Relaxed structures: MgAl2Se4 on MoSSe

In the stack, the two sheets are strained by up to about 3% to share a cell.

The stack (Al6Mg3Mo4S4Se16), relaxed in r2SCAN+rVV10:
33
Lattice="6.5925 0 0 -3.2963 5.7093 0 0 0 30.3601" pbc="T T F"
S -0.001 1.902 7.017
S 3.294 1.902 7.015
S -1.65 4.756 7.017
S 1.649 4.758 7.016
Mo 0.001 0 8.524
Mo 1.645 2.855 8.52
Mo 4.943 2.854 8.521
Mo -0.001 5.706 8.52
Se -0.002 1.904 10.201
Se 3.291 1.9 10.184
Se -1.648 4.755 10.201
Se 1.652 4.759 10.199
Se 0.31 0.168 13.757
Se 3.611 2.074 13.776
Se 0.309 3.975 13.758
Al 4.707 0.167 14.847
Al 1.407 2.072 14.845
Al -1.886 3.978 14.848
Se 4.705 0.17 17.122
Se 1.408 2.074 17.122
Se -1.887 3.978 17.124
Mg 0.311 0.175 18.581
Mg 3.607 2.078 18.581
Mg 0.311 3.981 18.581
Se 2.508 0.17 20.024
Se -0.788 2.073 20.024
Se 2.508 3.976 20.024
Al 2.508 0.17 22.302
Al -0.788 2.073 22.302
Al 2.508 3.976 22.302
Se 0.31 0.17 23.381
Se 3.606 2.073 23.381
Se 0.31 3.976 23.381
